Relaxed structures from a DFT study of the etch step (*O)3SiF + H2S(g) → (*O)2SiF(SH) + *OH (H2S breaking the Si-O back bond) on amorphous SiO2 with 4.1 OH per nm²

They can include metastable forms, forms that only their symmetry keeps from distorting, and reference structures, such as a clean host or a free molecule. Many lattices were held, and may come from another functional. Learned potentials proposed many of the starting structures, and made any amorphous part.

A slab (1 F, 13 H, 59 O, 1 S and 29 Si atoms), relaxed in r2SCAN+rVV10 with the first 34 atoms held:
103
Lattice="12.0481 0 0 -0.1842 12.0409 0 0 0 25" pbc="T T F"
H 6.495 8.504 6
H 1.397 2.37 6.221
H 5.891 4.253 6.189
H 11.44 11.547 6.235
O 0.269 11.591 6.618
O 0.771 2.226 6.933
O 8.161 3.645 7.092
H 10.633 4.226 7.212
Si 6.606 3.958 7.436
Si 6.571 8.685 7.449
Si 0.771 0.764 7.654
O 7.192 10.182 7.744
H 2.94 4.14 7.884
Si 9.444 3.98 8.027
O 5.941 2.668 8.148
O 7.549 7.546 8.092
O 5.076 8.57 8.086
O 2.237 0.405 8.21
O 6.488 5.182 8.481
O 9.145 0.083 8.704
O 11.695 0.874 8.784
O 9.067 5.368 8.81
O 3.884 10.753 8.875
O 9.703 2.679 8.951
Si 7.654 6.183 8.968
Si 7.948 10.878 9.001
Si 3.326 0.06 9.347
Si 10.2 1.178 9.301
Si 4.285 9.267 9.312
O 8.806 9.659 9.647
O 2.968 8.441 9.835
O 6.863 11.426 10.101
O 5.329 9.28 10.562
O 2.308 11.819 10.685
Si 3.016 4.296 9.328
O 3.033 5.893 9.456
O 4.473 1.16 9.656
Si 5.361 2.512 9.663
O 4.38 3.742 9.994
O 1.799 3.605 10.146
O 7.306 6.46 10.517
Si 2.855 7.02 10.567
O 6.537 2.613 10.782
O 10.342 1.098 10.904
O 1.4 6.791 11.25
Si 9.18 9.479 11.222
O 11.725 3.283 11.546
O 10.654 10.031 11.501
O 4.128 7.03 11.589
Si 1.293 3.318 11.662
O 9.002 7.967 11.744
Si 7.088 11.501 11.707
O 9.034 3.18 11.758
Si 10.447 2.37 11.917
Si 4.974 8.397 11.922
Si 7.602 2.443 11.991
Si 7.67 7.062 11.964
Si 2.002 0.292 12.136
O 7.954 0.865 12.069
O 8.14 10.349 12.11
O 1.957 1.928 12.208
O 0.313 11.825 12.357
O 6.405 7.938 12.528
O 1.687 4.589 12.632
Si 1.158 6.136 12.717
O 5.833 11.344 12.713
Si 11.396 10.628 12.808
O 3.996 9.256 12.874
O 7.995 5.906 13.026
O 11.691 6.154 13.308
O 2.744 11.615 13.258
O 10.724 1.841 13.408
O 0.204 9.371 13.359
O 7.064 2.809 13.475
O 1.922 7.201 13.694
H 4.305 5.013 13.751
O 10.322 11.275 13.861
Si 3.366 10.286 13.962
Si 1.133 8.486 14.35
H 7.91 10.272 14.282
Si 5.937 11.324 14.371
Si 10.273 0.732 14.492
Si 8.492 5.713 14.559
O 9.117 4.224 14.717
Si 7.344 1.925 14.82
S 4.036 4.276 14.838
O 6.204 0.793 14.915
O 8.749 1.113 14.882
Si 11.264 6.513 14.86
O 9.681 6.797 14.883
O 2.271 9.498 14.875
O 7.146 10.372 14.862
O 4.553 10.733 14.945
H 9.905 4.18 15.277
H 5.215 4.579 15.408
O 0.088 7.79 15.389
O 7.254 5.916 15.583
H 6.843 6.784 15.629
O 11.212 0.778 15.807
O 11.519 5.218 15.824
F 7.181 2.831 16.092
H 0.376 4.99 16.059
H 10.966 1.358 16.53

A slab (1 F, 13 H, 59 O, 1 S and 29 Si atoms), relaxed in r2SCAN+rVV10 with the first 34 atoms held:
103
Lattice="12.0481 0 0 -0.1842 12.0409 0 0 0 25" pbc="T T F"
H 6.495 8.504 6
H 1.397 2.37 6.221
H 5.891 4.253 6.189
H 11.44 11.547 6.235
O 0.269 11.591 6.618
O 0.771 2.226 6.933
O 8.161 3.645 7.092
H 10.633 4.226 7.212
Si 6.606 3.958 7.436
Si 6.571 8.685 7.449
Si 0.771 0.764 7.654
O 7.192 10.182 7.744
H 2.94 4.14 7.884
Si 9.444 3.98 8.027
O 5.941 2.668 8.148
O 7.549 7.546 8.092
O 5.076 8.57 8.086
O 2.237 0.405 8.21
O 6.488 5.182 8.481
O 9.145 0.083 8.704
O 11.695 0.874 8.784
O 9.067 5.368 8.81
O 3.884 10.753 8.875
O 9.703 2.679 8.951
Si 7.654 6.183 8.968
Si 7.948 10.878 9.001
Si 3.326 0.06 9.347
Si 10.2 1.178 9.301
Si 4.285 9.267 9.312
O 8.806 9.659 9.647
O 2.968 8.441 9.835
O 6.863 11.426 10.101
O 5.329 9.28 10.562
O 2.308 11.819 10.685
Si 2.954 4.265 9.35
O 2.966 5.865 9.491
Si 5.35 2.515 9.645
O 4.478 1.149 9.657
O 4.325 3.706 10.001
O 1.725 3.572 10.185
O 7.354 6.471 10.524
O 6.607 2.633 10.643
Si 2.862 7.02 10.585
O 10.266 1.036 10.906
Si 9.268 9.531 11.196
O 1.446 6.798 11.346
O 10.81 9.922 11.398
O 4.163 7.03 11.567
Si 1.289 3.244 11.726
Si 7.153 11.562 11.71
O 11.728 3.059 11.782
O 9.011 8.054 11.77
O 9.048 3.147 11.891
Si 4.993 8.396 11.912
Si 10.373 2.204 12.035
Si 7.514 2.568 11.987
Si 7.7 7.115 11.953
O 8.363 10.549 12.078
Si 2.065 0.275 12.156
O 7.77 0.981 12.178
O 2.051 1.899 12.252
O 0.372 11.788 12.335
O 6.438 7.991 12.498
O 1.69 4.528 12.665
Si 11.629 10.433 12.689
Si 1.214 6.08 12.783
O 5.972 11.183 12.763
O 4.03 9.232 12.901
O 8.046 6.026 13.069
O 0.577 9.225 13.084
O 6.697 3.243 13.184
O 2.811 11.601 13.28
O 11.739 6.137 13.356
O 10.424 1.505 13.489
O 2.035 7.051 13.822
H 7.221 3.656 13.898
O 10.643 10.886 13.907
Si 3.444 10.281 13.985
H 7.891 9.678 14.159
Si 1.279 8.423 14.314
Si 6.144 11.004 14.383
Si 10.745 0.349 14.559
Si 8.293 6.09 14.673
O 7.115 9.736 14.734
Si 11.298 6.544 14.891
O 9.721 6.825 14.944
O 2.356 9.479 14.909
O 8.294 4.51 15.047
O 4.658 10.74 14.953
O 6.952 0.278 15.105
O 0.102 0.757 15.261
O 0.092 7.902 15.297
H 7.04 7.825 15.374
O 7.139 6.866 15.481
O 9.564 0.298 15.664
H 0.45 0.185 15.95
H 8.31 4.151 15.943
O 11.587 5.345 15.941
H 0.438 5.035 16.071
Si 8.08 0.421 16.253
S 7.702 2.241 17.267
F 7.747 11.297 17.314
H 8.747 2.072 18.094

A slab (1 F, 13 H, 59 O, 1 S and 29 Si atoms), relaxed in r2SCAN+rVV10 with the first 34 atoms held:
103
Lattice="12.0481 0 0 -0.1842 12.0409 0 0 0 25" pbc="T T F"
H 6.495 8.504 6
H 1.397 2.37 6.221
H 5.891 4.253 6.189
H 11.44 11.547 6.235
O 0.269 11.591 6.618
O 0.771 2.226 6.933
O 8.161 3.645 7.092
H 10.633 4.226 7.212
Si 6.606 3.958 7.436
Si 6.571 8.685 7.449
Si 0.771 0.764 7.654
O 7.192 10.182 7.744
H 2.94 4.14 7.884
Si 9.444 3.98 8.027
O 5.941 2.668 8.148
O 7.549 7.546 8.092
O 5.076 8.57 8.086
O 2.237 0.405 8.21
O 6.488 5.182 8.481
O 9.145 0.083 8.704
O 11.695 0.874 8.784
O 9.067 5.368 8.81
O 3.884 10.753 8.875
O 9.703 2.679 8.951
Si 7.654 6.183 8.968
Si 7.948 10.878 9.001
Si 3.326 0.06 9.347
Si 10.2 1.178 9.301
Si 4.285 9.267 9.312
O 8.806 9.659 9.647
O 2.968 8.441 9.835
O 6.863 11.426 10.101
O 5.329 9.28 10.562
O 2.308 11.819 10.685
Si 3.012 4.294 9.329
O 3.005 5.89 9.465
O 4.471 1.165 9.659
Si 5.36 2.517 9.665
O 4.385 3.753 9.991
O 1.807 3.579 10.144
O 7.304 6.417 10.532
Si 2.833 7.022 10.573
O 6.525 2.624 10.809
O 10.327 1.082 10.904
Si 9.206 9.467 11.213
O 1.389 6.796 11.273
O 11.725 3.267 11.526
O 10.694 9.979 11.496
O 4.122 7.029 11.584
Si 1.293 3.308 11.661
O 9 7.948 11.701
Si 7.102 11.46 11.717
O 9.039 3.168 11.766
Si 10.455 2.353 11.912
Si 4.953 8.41 11.91
Si 7.609 2.43 11.996
Si 7.653 7.084 11.956
Si 2.001 0.281 12.14
O 7.916 0.851 12.098
O 8.19 10.351 12.09
O 1.948 1.917 12.216
O 0.324 11.786 12.351
O 6.392 7.981 12.494
O 1.682 4.58 12.622
Si 1.153 6.125 12.742
O 5.867 11.244 12.74
Si 11.422 10.576 12.812
O 3.957 9.248 12.857
O 7.935 6.023 13.142
O 11.698 6.155 13.346
O 2.753 11.62 13.267
O 10.727 1.832 13.402
O 0.234 9.324 13.367
O 7.136 2.801 13.519
H 4.359 5.847 13.515
O 1.962 7.172 13.705
O 10.365 11.24 13.863
Si 3.355 10.278 13.962
H 5.582 4.495 14.165
Si 1.162 8.449 14.374
Si 5.972 11.221 14.398
Si 10.348 0.691 14.488
S 4.672 5.322 14.712
Si 8.279 6.415 14.696
Si 7.405 1.82 14.804
O 9.708 7.162 14.755
O 6.262 0.713 14.895
O 8.829 1.093 14.919
Si 11.209 6.571 14.871
O 2.283 9.485 14.89
O 4.556 10.684 14.943
H 7.215 9.413 15.007
O 7.216 10.384 14.955
H 6.273 7.133 15.227
O 7.185 7.47 15.284
O 0.154 7.745 15.428
O 8.481 5.072 15.582
O 11.338 0.749 15.76
H 7.778 4.451 15.804
O 11.269 5.29 15.852
H 10.392 4.923 16.042
F 7.211 2.779 16.06
H 11.437 1.575 16.239

A slab (1 F, 13 H, 59 O, 1 S and 29 Si atoms), relaxed in r2SCAN+rVV10 with the first 34 atoms held:
103
Lattice="12.0481 0 0 -0.1842 12.0409 0 0 0 25" pbc="T T F"
H 6.495 8.504 6
H 1.397 2.37 6.221
H 5.891 4.253 6.189
H 11.44 11.547 6.235
O 0.269 11.591 6.618
O 0.771 2.226 6.933
O 8.161 3.645 7.092
H 10.633 4.226 7.212
Si 6.606 3.958 7.436
Si 6.571 8.685 7.449
Si 0.771 0.764 7.654
O 7.192 10.182 7.744
H 2.94 4.14 7.884
Si 9.444 3.98 8.027
O 5.941 2.668 8.148
O 7.549 7.546 8.092
O 5.076 8.57 8.086
O 2.237 0.405 8.21
O 6.488 5.182 8.481
O 9.145 0.083 8.704
O 11.695 0.874 8.784
O 9.067 5.368 8.81
O 3.884 10.753 8.875
O 9.703 2.679 8.951
Si 7.654 6.183 8.968
Si 7.948 10.878 9.001
Si 3.326 0.06 9.347
Si 10.2 1.178 9.301
Si 4.285 9.267 9.312
O 8.806 9.659 9.647
O 2.968 8.441 9.835
O 6.863 11.426 10.101
O 5.329 9.28 10.562
O 2.308 11.819 10.685
Si 3.017 4.295 9.329
O 3.013 5.891 9.457
O 4.473 1.164 9.661
Si 5.365 2.517 9.669
O 4.39 3.752 9.991
O 1.815 3.578 10.15
O 7.309 6.422 10.53
Si 2.845 7.018 10.573
O 6.525 2.62 10.82
O 10.34 1.089 10.903
Si 9.199 9.468 11.215
O 1.403 6.774 11.274
O 11.738 3.267 11.542
O 10.685 9.988 11.502
O 4.132 7.025 11.58
Si 1.307 3.305 11.669
O 8.994 7.956 11.709
Si 7.105 11.483 11.704
O 9.046 3.179 11.758
Si 10.457 2.362 11.909
Si 4.956 8.403 11.91
Si 7.618 2.438 12.005
Si 7.649 7.079 11.962
Si 2.007 0.273 12.145
O 7.948 0.858 12.074
O 8.182 10.361 12.105
O 1.956 1.909 12.224
O 0.327 11.782 12.372
O 6.4 7.995 12.492
O 1.711 4.566 12.636
Si 1.174 6.113 12.749
O 5.852 11.3 12.711
Si 11.428 10.564 12.818
O 3.964 9.252 12.854
O 7.925 6.03 13.147
O 11.713 6.128 13.341
O 2.758 11.611 13.273
O 10.711 1.831 13.402
O 0.228 9.312 13.377
O 7.172 2.777 13.536
O 1.968 7.174 13.701
O 10.355 11.22 13.872
Si 3.354 10.261 13.968
H 4.867 5.904 14.11
H 4.252 4.085 14.357
Si 1.159 8.429 14.382
H 8.011 10.371 14.432
Si 5.946 11.25 14.36
Si 10.352 0.687 14.483
Si 8.234 6.43 14.713
O 9.697 7.144 14.73
Si 7.418 1.811 14.826
O 7.143 10.261 14.844
O 6.249 0.718 14.911
O 8.809 0.993 14.895
Si 11.19 6.544 14.856
O 2.276 9.479 14.894
O 4.567 10.676 14.939
S 4.788 5.04 15.132
H 7.071 8.339 15.159
O 7.105 7.387 15.341
O 0.141 7.718 15.421
O 8.406 5.084 15.599
O 11.338 0.754 15.755
H 7.621 4.567 15.821
O 11.222 5.255 15.828
H 10.335 4.93 16.048
F 7.3 2.71 16.118
H 11.442 1.583 16.228

A slab (1 F, 13 H, 59 O, 1 S and 29 Si atoms), relaxed in r2SCAN+rVV10 with the first 34 atoms held:
103
Lattice="12.0481 0 0 -0.1842 12.0409 0 0 0 25" pbc="T T F"
H 6.495 8.504 6
H 1.397 2.37 6.221
H 5.891 4.253 6.189
H 11.44 11.547 6.235
O 0.269 11.591 6.618
O 0.771 2.226 6.933
O 8.161 3.645 7.092
H 10.633 4.226 7.212
Si 6.606 3.958 7.436
Si 6.571 8.685 7.449
Si 0.771 0.764 7.654
O 7.192 10.182 7.744
H 2.94 4.14 7.884
Si 9.444 3.98 8.027
O 5.941 2.668 8.148
O 7.549 7.546 8.092
O 5.076 8.57 8.086
O 2.237 0.405 8.21
O 6.488 5.182 8.481
O 9.145 0.083 8.704
O 11.695 0.874 8.784
O 9.067 5.368 8.81
O 3.884 10.753 8.875
O 9.703 2.679 8.951
Si 7.654 6.183 8.968
Si 7.948 10.878 9.001
Si 3.326 0.06 9.347
Si 10.2 1.178 9.301
Si 4.285 9.267 9.312
O 8.806 9.659 9.647
O 2.968 8.441 9.835
O 6.863 11.426 10.101
O 5.329 9.28 10.562
O 2.308 11.819 10.685
Si 3.022 4.295 9.326
O 3.023 5.891 9.46
O 4.471 1.162 9.658
Si 5.364 2.512 9.664
O 4.386 3.745 9.993
O 1.808 3.586 10.139
O 7.3 6.461 10.514
Si 2.856 7.02 10.571
O 6.539 2.608 10.786
O 10.347 1.103 10.904
Si 9.175 9.47 11.222
O 1.406 6.786 11.264
O 11.728 3.293 11.534
O 10.649 10.023 11.504
O 4.132 7.032 11.585
Si 1.296 3.315 11.653
O 8.998 7.959 11.741
Si 7.087 11.498 11.708
O 9.035 3.177 11.772
Si 10.453 2.378 11.912
Si 4.975 8.396 11.922
Si 7.602 2.436 11.997
Si 7.664 7.055 11.966
Si 1.996 0.284 12.135
O 7.963 0.86 12.063
O 8.135 10.342 12.111
O 1.948 1.923 12.221
O 0.307 11.814 12.352
O 6.407 7.946 12.528
O 1.711 4.575 12.627
Si 1.171 6.122 12.729
O 5.831 11.35 12.714
Si 11.397 10.612 12.808
O 3.993 9.256 12.873
O 7.98 5.895 13.02
O 11.71 6.121 13.322
O 2.733 11.611 13.263
O 10.759 1.846 13.399
O 0.211 9.359 13.355
O 7.055 2.787 13.482
O 1.935 7.185 13.71
O 10.33 11.267 13.869
Si 3.359 10.278 13.964
H 7.862 10.205 14.231
Si 1.129 8.467 14.355
Si 5.933 11.319 14.373
Si 10.287 0.742 14.469
Si 8.479 5.721 14.56
H 2.304 3.266 14.726
O 9.099 4.23 14.724
Si 7.361 1.91 14.829
O 9.674 6.813 14.845
O 6.213 0.782 14.93
O 8.757 1.078 14.856
Si 11.251 6.486 14.869
O 2.265 9.49 14.877
O 7.142 10.361 14.853
O 4.544 10.736 14.943
H 9.878 4.203 15.306
O 0.076 7.777 15.384
O 7.255 5.943 15.588
H 6.824 6.801 15.612
H 0.963 2.275 15.739
O 11.259 0.948 15.758
O 11.446 5.209 15.847
H 0.25 4.724 15.899
S 1.902 3.204 16.004
F 7.214 2.804 16.106
H 11.043 0.492 16.575

A slab (1 F, 13 H, 59 O, 1 S and 29 Si atoms), relaxed in r2SCAN+rVV10 with the first 34 atoms held:
103
Lattice="12.0481 0 0 -0.1842 12.0409 0 0 0 25" pbc="T T F"
H 6.495 8.504 6
H 1.397 2.37 6.221
H 5.891 4.253 6.189
H 11.44 11.547 6.235
O 0.269 11.591 6.618
O 0.771 2.226 6.933
O 8.161 3.645 7.092
H 10.633 4.226 7.212
Si 6.606 3.958 7.436
Si 6.571 8.685 7.449
Si 0.771 0.764 7.654
O 7.192 10.182 7.744
H 2.94 4.14 7.884
Si 9.444 3.98 8.027
O 5.941 2.668 8.148
O 7.549 7.546 8.092
O 5.076 8.57 8.086
O 2.237 0.405 8.21
O 6.488 5.182 8.481
O 9.145 0.083 8.704
O 11.695 0.874 8.784
O 9.067 5.368 8.81
O 3.884 10.753 8.875
O 9.703 2.679 8.951
Si 7.654 6.183 8.968
Si 7.948 10.878 9.001
Si 3.326 0.06 9.347
Si 10.2 1.178 9.301
Si 4.285 9.267 9.312
O 8.806 9.659 9.647
O 2.968 8.441 9.835
O 6.863 11.426 10.101
O 5.329 9.28 10.562
O 2.308 11.819 10.685
Si 3.013 4.292 9.328
O 3.004 5.888 9.454
O 4.472 1.164 9.661
Si 5.365 2.516 9.671
O 4.384 3.749 9.991
O 1.806 3.575 10.145
O 7.316 6.437 10.527
Si 2.852 7.017 10.568
O 6.52 2.615 10.825
O 10.328 1.089 10.904
Si 9.203 9.474 11.213
O 1.406 6.785 11.268
O 11.724 3.261 11.539
O 10.683 10.013 11.491
O 4.142 7.017 11.567
Si 1.292 3.3 11.659
O 9.01 7.964 11.716
Si 7.099 11.475 11.705
O 9.026 3.167 11.795
Si 10.443 2.356 11.92
Si 4.965 8.392 11.909
Si 7.593 2.429 12.031
Si 7.666 7.081 11.961
Si 2.012 0.276 12.145
O 7.931 0.849 12.088
O 8.184 10.36 12.106
O 1.957 1.915 12.229
O 0.33 11.796 12.373
O 6.411 7.989 12.497
O 1.693 4.566 12.629
Si 1.158 6.117 12.731
O 5.849 11.262 12.707
O 3.954 9.234 12.843
Si 11.424 10.582 12.81
O 7.966 6.008 13.111
O 11.698 6.139 13.319
O 0.228 9.319 13.345
O 2.764 11.608 13.27
O 10.724 1.821 13.406
O 7.104 2.751 13.55
O 1.953 7.159 13.713
O 10.359 11.229 13.877
Si 3.355 10.25 13.955
Si 1.141 8.44 14.363
H 7.985 10.266 14.366
Si 5.954 11.201 14.357
Si 10.335 0.695 14.494
Si 8.244 6.26 14.707
O 9.704 6.973 14.827
O 7.142 10.198 14.833
O 6.255 0.662 14.909
O 8.801 1.029 14.905
Si 7.382 1.804 14.851
H 2.575 3.745 14.915
Si 11.233 6.494 14.873
O 2.266 9.475 14.879
O 4.567 10.638 14.936
H 7.083 8.134 15.258
O 8.299 4.8 15.375
O 7.12 7.179 15.41
O 0.116 7.748 15.404
H 2.973 5.524 15.551
O 11.309 0.759 15.779
O 11.406 5.211 15.834
H 0.274 4.934 16.016
S 2.569 4.369 16.104
F 7.19 2.623 16.181
H 7.866 4.623 16.211
H 11.255 1.532 16.347

A slab (1 F, 13 H, 59 O, 1 S and 29 Si atoms), relaxed in r2SCAN+rVV10 with the first 34 atoms held:
103
Lattice="12.0481 0 0 -0.1842 12.0409 0 0 0 25" pbc="T T F"
H 6.495 8.504 6
H 1.397 2.37 6.221
H 5.891 4.253 6.189
H 11.44 11.547 6.235
O 0.269 11.591 6.618
O 0.771 2.226 6.933
O 8.161 3.645 7.092
H 10.633 4.226 7.212
Si 6.606 3.958 7.436
Si 6.571 8.685 7.449
Si 0.771 0.764 7.654
O 7.192 10.182 7.744
H 2.94 4.14 7.884
Si 9.444 3.98 8.027
O 5.941 2.668 8.148
O 7.549 7.546 8.092
O 5.076 8.57 8.086
O 2.237 0.405 8.21
O 6.488 5.182 8.481
O 9.145 0.083 8.704
O 11.695 0.874 8.784
O 9.067 5.368 8.81
O 3.884 10.753 8.875
O 9.703 2.679 8.951
Si 7.654 6.183 8.968
Si 7.948 10.878 9.001
Si 3.326 0.06 9.347
Si 10.2 1.178 9.301
Si 4.285 9.267 9.312
O 8.806 9.659 9.647
O 2.968 8.441 9.835
O 6.863 11.426 10.101
O 5.329 9.28 10.562
O 2.308 11.819 10.685
Si 2.949 4.274 9.351
O 2.989 5.871 9.496
Si 5.344 2.516 9.646
O 4.484 1.146 9.657
O 4.314 3.699 10.004
O 1.708 3.598 10.182
O 7.336 6.439 10.535
Si 2.874 7.024 10.592
O 6.585 2.659 10.678
O 10.272 1.057 10.906
Si 9.263 9.494 11.198
O 1.457 6.794 11.346
O 10.81 9.867 11.408
O 4.167 7.048 11.584
Si 1.262 3.263 11.719
O 9.011 8.001 11.728
Si 7.154 11.512 11.707
O 11.694 3.113 11.779
O 9.02 3.155 11.908
Si 4.994 8.42 11.926
Si 10.365 2.221 12.035
Si 7.526 2.51 11.985
Si 7.68 7.107 11.96
Si 2.023 0.275 12.14
O 7.82 0.937 12.139
O 8.356 10.507 12.07
O 1.984 1.898 12.228
O 0.334 11.773 12.294
O 6.445 8.029 12.497
O 1.686 4.529 12.673
Si 11.632 10.403 12.686
O 5.939 11.212 12.739
Si 1.237 6.09 12.791
O 4.034 9.26 12.913
O 7.976 6.052 13.138
O 0.603 9.218 13.102
O 6.755 3.034 13.306
O 2.739 11.593 13.271
O 11.764 6.162 13.367
O 10.424 1.519 13.486
F 4.445 1.949 13.794
O 2.074 7.055 13.817
O 10.659 10.858 13.906
Si 3.434 10.316 13.983
Si 1.33 8.425 14.326
Si 5.856 2.297 14.436
Si 6.053 11.34 14.381
Si 10.649 0.312 14.536
Si 8.287 6.4 14.705
O 6.54 0.849 14.795
Si 11.249 6.666 14.842
O 9.731 7.162 14.769
O 2.39 9.484 14.929
O 4.611 10.869 14.934
O 7.174 10.355 14.995
H 7.12 8.27 15.192
H 8.036 10.774 15.195
O 0.166 7.897 15.332
O 11.963 0.745 15.387
H 8.642 0.838 15.447
O 7.155 7.32 15.381
O 9.317 0.148 15.467
O 8.386 4.987 15.509
H 9.244 4.827 15.925
O 11.244 5.426 15.905
H 0.26 0.128 16.036
H 6.736 4.091 15.987
H -0.018 4.886 16.018
S 5.525 3.492 16.106

A slab (1 F, 13 H, 59 O, 1 S and 29 Si atoms), relaxed in r2SCAN+rVV10 with the first 34 atoms held:
103
Lattice="12.0481 0 0 -0.1842 12.0409 0 0 0 25" pbc="T T F"
H 6.495 8.504 6
H 1.397 2.37 6.221
H 5.891 4.253 6.189
H 11.44 11.547 6.235
O 0.269 11.591 6.618
O 0.771 2.226 6.933
O 8.161 3.645 7.092
H 10.633 4.226 7.212
Si 6.606 3.958 7.436
Si 6.571 8.685 7.449
Si 0.771 0.764 7.654
O 7.192 10.182 7.744
H 2.94 4.14 7.884
Si 9.444 3.98 8.027
O 5.941 2.668 8.148
O 7.549 7.546 8.092
O 5.076 8.57 8.086
O 2.237 0.405 8.21
O 6.488 5.182 8.481
O 9.145 0.083 8.704
O 11.695 0.874 8.784
O 9.067 5.368 8.81
O 3.884 10.753 8.875
O 9.703 2.679 8.951
Si 7.654 6.183 8.968
Si 7.948 10.878 9.001
Si 3.326 0.06 9.347
Si 10.2 1.178 9.301
Si 4.285 9.267 9.312
O 8.806 9.659 9.647
O 2.968 8.441 9.835
O 6.863 11.426 10.101
O 5.329 9.28 10.562
O 2.308 11.819 10.685
Si 2.95 4.274 9.352
O 2.987 5.871 9.499
Si 5.345 2.516 9.646
O 4.484 1.146 9.657
O 4.316 3.701 10.004
O 1.71 3.597 10.182
O 7.335 6.44 10.534
Si 2.873 7.025 10.594
O 6.589 2.658 10.675
O 10.273 1.057 10.905
Si 9.263 9.493 11.197
O 1.456 6.796 11.351
O 10.811 9.864 11.403
O 4.166 7.05 11.586
Si 1.263 3.265 11.719
O 9.01 8 11.728
Si 7.154 11.512 11.708
O 11.695 3.114 11.779
O 9.023 3.153 11.909
Si 4.994 8.421 11.927
Si 10.369 2.22 12.036
Si 7.528 2.51 11.983
Si 7.679 7.107 11.96
Si 2.023 0.276 12.139
O 7.82 0.937 12.14
O 8.357 10.507 12.069
O 1.983 1.898 12.228
O 0.335 11.772 12.292
O 6.445 8.028 12.498
O 1.688 4.53 12.673
Si 11.635 10.4 12.679
O 5.94 11.213 12.74
Si 1.238 6.09 12.797
O 4.035 9.262 12.914
O 7.975 6.048 13.134
O 0.611 9.218 13.092
O 6.754 3.039 13.301
O 2.74 11.595 13.27
O 11.767 6.161 13.378
O 10.432 1.513 13.485
F 4.442 1.962 13.784
O 2.077 7.056 13.821
O 10.661 10.85 13.901
Si 3.436 10.32 13.982
Si 1.334 8.43 14.322
Si 5.852 2.305 14.429
Si 6.052 11.347 14.382
Si 10.664 0.305 14.532
Si 8.291 6.39 14.7
O 6.531 0.858 14.793
Si 11.252 6.675 14.849
O 9.731 7.159 14.763
O 2.391 9.489 14.928
O 4.611 10.873 14.935
O 7.177 10.367 14.998
H 7.123 8.255 15.201
H 8.036 10.789 15.2
O 0.166 7.912 15.329
O 11.987 0.732 15.373
O 7.16 7.304 15.386
O 9.338 0.144 15.474
H 8.691 0.858 15.49
O 8.398 4.97 15.492
O 11.251 5.454 15.932
H 0.272 0.118 16.033
H 6.734 4.096 15.981
H 9.237 4.832 15.953
S 5.518 3.506 16.096
H 0.021 5.004 16.154

A slab (1 F, 13 H, 59 O, 1 S and 29 Si atoms), relaxed in r2SCAN+rVV10 with the first 34 atoms held:
103
Lattice="12.0481 0 0 -0.1842 12.0409 0 0 0 25" pbc="T T F"
H 6.495 8.504 6
H 1.397 2.37 6.221
H 5.891 4.253 6.189
H 11.44 11.547 6.235
O 0.269 11.591 6.618
O 0.771 2.226 6.933
O 8.161 3.645 7.092
H 10.633 4.226 7.212
Si 6.606 3.958 7.436
Si 6.571 8.685 7.449
Si 0.771 0.764 7.654
O 7.192 10.182 7.744
H 2.94 4.14 7.884
Si 9.444 3.98 8.027
O 5.941 2.668 8.148
O 7.549 7.546 8.092
O 5.076 8.57 8.086
O 2.237 0.405 8.21
O 6.488 5.182 8.481
O 9.145 0.083 8.704
O 11.695 0.874 8.784
O 9.067 5.368 8.81
O 3.884 10.753 8.875
O 9.703 2.679 8.951
Si 7.654 6.183 8.968
Si 7.948 10.878 9.001
Si 3.326 0.06 9.347
Si 10.2 1.178 9.301
Si 4.285 9.267 9.312
O 8.806 9.659 9.647
O 2.968 8.441 9.835
O 6.863 11.426 10.101
O 5.329 9.28 10.562
O 2.308 11.819 10.685
Si 2.955 4.27 9.352
O 2.986 5.868 9.493
Si 5.347 2.513 9.641
O 4.483 1.146 9.657
O 4.325 3.702 10.007
O 1.719 3.588 10.18
O 7.316 6.464 10.521
O 6.611 2.635 10.642
Si 2.87 7.022 10.588
O 10.256 1.048 10.905
Si 9.229 9.499 11.212
O 1.453 6.797 11.343
O 10.765 9.893 11.436
O 4.167 7.037 11.576
Si 1.261 3.256 11.714
Si 7.127 11.537 11.709
O 11.696 3.102 11.759
O 8.99 8.004 11.753
O 9.028 3.151 11.894
Si 4.992 8.408 11.923
Si 10.369 2.21 12.042
Si 7.53 2.53 11.968
Si 7.673 7.088 11.96
Si 2.024 0.271 12.142
O 8.286 10.485 12.086
O 7.787 0.953 12.185
O 1.985 1.893 12.229
O 0.339 11.767 12.281
O 6.431 7.989 12.528
O 1.675 4.529 12.664
Si 11.599 10.432 12.706
O 5.871 11.265 12.707
Si 1.216 6.085 12.782
O 4.022 9.245 12.902
O 7.994 5.945 13.042
O 0.563 9.229 13.102
O 6.704 3.155 13.211
O 11.731 6.161 13.334
O 2.77 11.603 13.267
O 10.432 1.52 13.487
F 4.229 2.631 13.795
O 2.031 7.055 13.823
O 10.644 10.916 13.923
Si 3.424 10.297 13.978
Si 1.289 8.436 14.319
Si 5.929 11.547 14.327
Si 5.71 2.598 14.351
Si 10.775 0.372 14.595
Si 8.413 5.996 14.611
O 6.097 1.071 14.691
Si 11.269 6.625 14.835
O 9.702 6.978 14.796
H 7.556 10.067 14.823
O 2.375 9.47 14.917
O 4.622 10.817 14.929
O 7.296 10.979 14.997
O 8.794 4.479 15.071
O 0.218 0.641 15.188
O 0.113 7.907 15.321
O 7.24 6.674 15.497
H 9.624 4.379 15.556
H 6.417 6.173 15.569
H 8.663 11.997 15.619
O 9.686 0.424 15.777
H 0.351 1.402 15.756
O 11.49 5.366 15.859
S 5.668 3.787 16.082
H 7.012 3.74 16.195
H -0.037 5.523 16.65
